Relaxed point defects in TaNi3 (Pmmn)

Each is one defect in a periodic cell, named by the atoms that it adds and removes. Nearby atoms may have rearranged, and its site needn't be the most stable one. Unless it was free, the lattice is the bulk crystal's, which may come from another functional.

One Ta vacancy (Ni48Ta15), relaxed in r2SCAN:
63
Lattice="8.4122 -5.0599 0 8.4122 5.0599 0 0 5.0599 9.0119" pbc="T T T"
Ni 9.464 -3.864 0.686
Ta 5.241 1.261 0.692
Ta 9.464 1.276 0.677
Ta 13.686 1.261 0.692
Ni 5.246 -1.27 0.827
Ni 9.464 -1.291 0.791
Ni 13.682 -1.27 0.827
Ni 7.389 -2.556 1.514
Ni 3.124 0.009 1.51
Ni 7.358 -0.012 1.525
Ni 11.57 -0.012 1.525
Ni 3.126 2.504 1.514
Ni 7.365 2.529 1.525
Ni 11.563 2.529 1.525
Ni 7.392 5.069 1.51
Ni 9.464 -2.582 2.909
Ni 9.464 -0.001 2.949
Ni 9.464 2.527 2.932
Ni 9.464 5.061 2.898
Ni 5.254 -0.006 2.97
Ni 13.674 -0.006 2.97
Ni 5.253 2.528 2.972
Ni 13.675 2.528 2.972
Ni 3.169 1.257 3.677
Ni 7.353 1.259 3.678
Ni 11.574 1.259 3.678
Ni 7.346 6.317 3.677
Ta 7.373 -1.278 3.808
Ta 3.142 3.782 3.808
Ta 7.378 3.793 3.807
Ta 11.55 3.793 3.807
Ta 9.464 6.297 5.12
Ta 5.26 1.263 5.191
Ta 9.464 1.265 5.164
Ta 13.667 1.263 5.191
Ni 9.464 -1.263 5.34
Ni 5.258 3.791 5.322
Ni 13.669 3.791 5.322
Ni 9.464 3.771 5.361
Ni 7.364 -0.013 6.041
Ni 3.152 2.531 6.035
Ni 7.356 2.522 6.045
Ni 11.571 2.522 6.045
Ni 3.152 5.047 6.041
Ni 7.354 5.058 6.041
Ni 11.574 5.058 6.041
Ni 7.363 7.591 6.035
Ni 9.464 7.557 7.434
Ni 9.464 0.033 7.48
Ni 5.248 2.531 7.49
Ni 9.464 2.488 7.504
Ni 13.68 2.531 7.49
Ni 5.22 5.058 7.49
Ni 9.464 5.064 7.464
Ni 13.708 5.058 7.49
Ni 7.414 1.259 8.244
Ni 3.101 6.319 8.244
Ni 7.369 6.329 8.2
Ni 11.559 6.329 8.2
Ta 7.352 3.797 8.321
Ta 11.575 3.797 8.321
Ta 3.092 3.79 8.358
Ta 7.423 8.85 8.358

One Ni vacancy (Ni47Ta16), relaxed in r2SCAN:
63
Lattice="8.4122 -5.0599 0 8.4122 5.0599 0 0 5.0599 9.0119" pbc="T T T"
Ta 9.464 -3.726 0.672
Ta 9.464 1.196 0.672
Ta 5.258 1.265 0.69
Ta 13.67 1.265 0.69
Ni 5.261 -1.265 0.825
Ni 13.666 -1.265 0.825
Ni 9.464 3.795 0.795
Ni 7.361 -2.52 1.532
Ni 3.151 0 1.527
Ni 7.361 -0.01 1.532
Ni 11.566 -0.01 1.532
Ni 3.154 2.54 1.532
Ni 7.364 2.53 1.527
Ni 11.563 2.53 1.527
Ni 7.364 5.06 1.527
Ni 9.464 -2.516 2.938
Ni 9.464 -0.014 2.938
Ni 9.464 2.516 2.939
Ni 9.464 5.074 2.939
Ni 5.252 0.001 2.974
Ni 13.675 0.001 2.974
Ni 5.263 2.528 2.974
Ni 13.664 2.528 2.974
Ni 3.157 1.268 3.68
Ni 7.358 1.262 3.68
Ni 11.57 1.262 3.68
Ni 7.358 6.327 3.68
Ta 7.364 -1.265 3.824
Ta 3.151 3.795 3.824
Ta 7.363 3.795 3.815
Ta 11.565 3.795 3.815
Ta 9.464 1.248 5.15
Ta 9.464 6.341 5.15
Ta 5.258 1.265 5.194
Ta 13.67 1.265 5.194
Ni 9.464 -1.265 5.333
Ni 5.257 3.795 5.331
Ni 9.464 3.795 5.289
Ni 13.671 3.795 5.331
Ni 7.356 0.002 6.049
Ni 3.159 2.528 6.049
Ni 7.364 2.539 6.038
Ni 11.564 2.539 6.038
Ni 3.159 5.062 6.049
Ni 7.364 5.051 6.038
Ni 11.564 5.051 6.038
Ni 7.356 7.587 6.049
Ni 9.464 2.522 7.432
Ni 9.464 5.068 7.432
Ni 9.464 0.013 7.479
Ni 5.278 2.535 7.486
Ni 13.65 2.535 7.486
Ni 5.278 5.055 7.486
Ni 13.65 5.055 7.486
Ni 9.464 7.577 7.479
Ni 7.365 1.274 8.203
Ni 3.15 6.334 8.203
Ni 7.365 6.316 8.203
Ni 11.562 6.316 8.203
Ta 3.155 3.795 8.326
Ta 7.36 8.855 8.326
Ta 7.423 3.795 8.36
Ta 11.505 3.795 8.36
